Relaxed surfaces of Li3Hg (Pm-3m)

Miller indices refer to the conventional cell with roughly a = 4.2 Å. A slab's termination, or an adsorbate's site, needn't be the most stable one. Unless it was free, the lattice is the bulk crystal's, which may come from another functional.

A (100) slab (4 Hg and 12 Li atoms), relaxed in r2SCAN with the first 8 atoms held:
16
Lattice="4.1257 0 0 0 4.1257 0 0 0 28.5799" pbc="T T F"
Hg 0 0 11.196
Li 2.063 2.063 11.196
Li 2.063 0 13.259
Li 0 2.063 13.259
Hg 0 0 15.321
Li 2.063 2.063 15.321
Li 2.063 0 17.384
Li 0 2.063 17.384
Li 2.063 2.063 6.771
Hg 0 0 7.286
Li 2.063 0 9.146
Li 0 2.063 9.146
Li 2.063 2.063 19.404
Hg 0 0 19.518
Li 2.063 0 21.416
Li 0 2.063 21.416

A (110) slab (5 Hg and 15 Li atoms), relaxed in r2SCAN:
20
Lattice="4.1257 0 0 0 5.8346 0 0 0 28.7265" pbc="T T F"
Li 2.063 2.776 7.141
Li 0 5.69 8.239
Hg 0 2.774 8.821
Li 2.063 1.285 9.966
Li 2.063 4.261 9.966
Hg 0 5.687 11.417
Li 0 2.77 11.563
Li 2.063 1.285 12.893
Li 2.063 4.255 12.892
Hg 0 2.77 14.363
Li 0 5.686 14.363
Li 2.063 1.285 15.833
Li 2.063 4.255 15.834
Li 0 2.77 17.164
Hg 0 5.687 17.309
Li 2.063 1.285 18.76
Li 2.063 4.261 18.76
Hg 0 2.774 19.906
Li 0 5.69 20.488
Li 2.063 2.776 21.585

A (111) slab (7 Hg and 21 Li atoms), relaxed in r2SCAN:
28
Lattice="5.8346 0 0 2.9173 5.0529 0 0 0 28.4318" pbc="T T F"
Li 1.472 0.85 7.114
Li 4.362 0.85 7.114
Li 2.917 3.353 7.114
Hg 5.835 3.369 7.241
Li 5.835 1.648 9.486
Hg 2.917 1.684 9.466
Li 4.344 4.229 9.486
Li 7.325 4.229 9.486
Li 2.917 0.001 11.833
Li 1.46 2.526 11.833
Li 4.375 2.526 11.833
Hg 0 0 11.86
Li 1.459 0.842 14.216
Li 4.376 0.842 14.216
Li 2.917 3.369 14.216
Hg 5.835 3.369 14.216
Hg 2.917 1.684 16.571
Li 5.835 1.683 16.599
Li 4.375 4.211 16.599
Li 7.294 4.211 16.599
Li 2.917 0.036 18.946
Li 1.49 2.508 18.946
Li 4.344 2.508 18.946
Hg 0 0 18.966
Hg 5.835 3.369 21.191
Li 1.445 0.834 21.317
Li 4.39 0.834 21.317
Li 2.917 3.384 21.317

A (221) slab (8 Hg and 24 Li atoms), relaxed in r2SCAN:
32
Lattice="5.8346 0 0 2.9173 8.7519 0 0 0 25.1418" pbc="T T F"
Li 2.975 1.513 7.193
Li 2.997 8.038 7.651
Hg 5.913 7.653 8.036
Li 4.4 5.331 8.45
Li 7.43 5.333 8.445
Li 5.919 2.785 8.945
Hg 2.998 3.023 9.364
Li 4.432 0.534 9.848
Li 1.563 0.53 9.854
Hg 3 6.879 10.441
Li 5.918 6.736 10.646
Li 1.515 4.377 11.202
Li 4.494 4.376 11.205
Hg 5.92 1.978 11.82
Li 3.004 1.927 12.008
Li 4.467 8.265 12.571
Li 7.385 8.266 12.571
Li 3.01 5.852 13.134
Hg 5.93 5.801 13.322
Li 1.522 3.404 13.938
Li 4.501 3.401 13.94
Li 5.935 1.043 14.496
Hg 3.018 0.9 14.701
Li 4.454 7.248 15.289
Li 7.419 7.246 15.293
Hg 3.02 4.757 15.778
Li 5.936 4.995 16.197
Li 1.619 2.447 16.691
Li 4.423 2.448 16.698
Hg 0.103 0.127 17.106
Li 5.936 8.494 17.491
Li 3.039 6.266 17.949
